Relaxed structures from a DFT study of CNH adsorbed on Al/Sc-terminated Al3Sc(111)

They can include metastable forms and reference structures, such as a clean host or a free molecule. Learned potentials proposed many of the starting structures, and made any amorphous part.

A slab (Al48CHNSc16), relaxed in rev-vdW-DF2 with the first 32 atoms held:
67
Lattice="11.5808 0 0 -5.7904 10.0292 0 0 0 22.5" pbc="T T F"
Sc 0 0 6
Al 2.895 0 6
Sc 5.79 0 6
Al 8.686 0 6
Al -1.448 2.507 6
Al 1.448 2.507 6
Al 4.343 2.507 6
Al 7.238 2.507 6
Sc -2.895 5.015 6
Al 0 5.015 6
Sc 2.895 5.015 6
Al 5.79 5.015 6
Al -4.343 7.522 6
Al -1.448 7.522 6
Al 1.448 7.522 6
Al 4.343 7.522 6
Al 1.448 0.836 8.364
Al 4.343 0.836 8.364
Al 7.238 0.836 8.364
Al 10.133 0.836 8.364
Sc 0 3.343 8.364
Al 2.895 3.343 8.364
Sc 5.79 3.343 8.364
Al 8.686 3.343 8.364
Al -1.448 5.85 8.364
Al 1.448 5.85 8.364
Al 4.343 5.85 8.364
Al 7.238 5.85 8.364
Sc -2.895 8.358 8.364
Al 0 8.358 8.364
Sc 2.895 8.358 8.364
Al 5.79 8.358 8.364
Sc 2.891 1.687 10.702
Sc 8.686 1.685 10.701
Al -2.927 6.67 10.692
Al 2.911 6.663 10.697
Sc 5.784 6.687 10.748
Al -0.005 1.715 10.778
Al 5.786 1.691 10.79
Al -1.43 4.159 10.758
Al 1.426 4.16 10.758
Al 4.377 4.159 10.761
Al 7.2 4.16 10.766
Al -4.305 9.177 10.793
Al -1.462 9.221 10.753
Al 1.452 9.211 10.76
Al 4.297 9.178 10.792
Sc -0.012 6.692 10.92
Sc -2.877 5.043 13.031
Sc 2.894 5.024 13.029
Al -1.769 7.723 13.048
Sc -0.005 0.009 13.052
Al 1.729 7.691 13.072
Sc -0.01 9.968 13.142
Al 2.832 0.1 13.272
Al 8.725 0.09 13.269
Al 1.489 2.474 13.272
Al 4.374 2.534 13.264
Al 7.202 2.53 13.27
Al 10.096 2.479 13.274
Al 0.006 4.652 13.299
Al 5.788 4.977 13.268
C -0.04 6.604 13.272
Al 4.383 7.519 13.347
Al 7.181 7.532 13.357
N -0.022 7.86 14.12
H -0.035 7.692 15.138

A slab (Al48CHNSc16), relaxed in rev-vdW-DF2 with the first 32 atoms held:
67
Lattice="11.5808 0 0 -5.7904 10.0292 0 0 0 22.5" pbc="T T F"
Sc 0 0 6
Al 2.895 0 6
Sc 5.79 0 6
Al 8.686 0 6
Al -1.448 2.507 6
Al 1.448 2.507 6
Al 4.343 2.507 6
Al 7.238 2.507 6
Sc -2.895 5.015 6
Al 0 5.015 6
Sc 2.895 5.015 6
Al 5.79 5.015 6
Al -4.343 7.522 6
Al -1.448 7.522 6
Al 1.448 7.522 6
Al 4.343 7.522 6
Al 1.448 0.836 8.364
Al 4.343 0.836 8.364
Al 7.238 0.836 8.364
Al 10.133 0.836 8.364
Sc 0 3.343 8.364
Al 2.895 3.343 8.364
Sc 5.79 3.343 8.364
Al 8.686 3.343 8.364
Al -1.448 5.85 8.364
Al 1.448 5.85 8.364
Al 4.343 5.85 8.364
Al 7.238 5.85 8.364
Sc -2.895 8.358 8.364
Al 0 8.358 8.364
Sc 2.895 8.358 8.364
Al 5.79 8.358 8.364
Sc 2.898 1.672 10.725
Al 5.772 1.717 10.749
Sc 8.678 1.711 10.749
Al -1.423 4.175 10.746
Al -4.308 9.177 10.705
Al 1.422 9.191 10.709
Al -0.015 1.719 10.769
Al 1.434 4.161 10.768
Al 4.37 4.192 10.78
Al 7.205 4.178 10.784
Al -2.897 6.688 10.768
Sc 0.004 6.672 10.761
Al 2.871 6.713 10.753
Sc 5.764 6.726 10.799
Al -1.5 9.159 10.752
Al 4.28 9.194 10.754
Sc -5.749 10.001 12.966
Sc -0.079 10.017 13.02
Al 8.45 0.016 13.063
Sc 8.726 4.925 13.088
Sc 2.906 5.041 13.072
Al 1.464 2.517 13.216
Al 7.163 2.518 13.212
Al -4.208 7.481 13.194
Al 1.464 7.539 13.231
Al -2.893 9.973 13.215
Al 4.351 2.541 13.271
Al -0.004 4.893 13.285
Al 5.802 5.005 13.327
Al -1.447 7.484 13.29
Al 4.316 7.562 13.569
Al 10.105 2.296 13.713
C 9.884 0.34 14.362
N 4.711 9.161 14.722
H 5.306 9.152 15.562
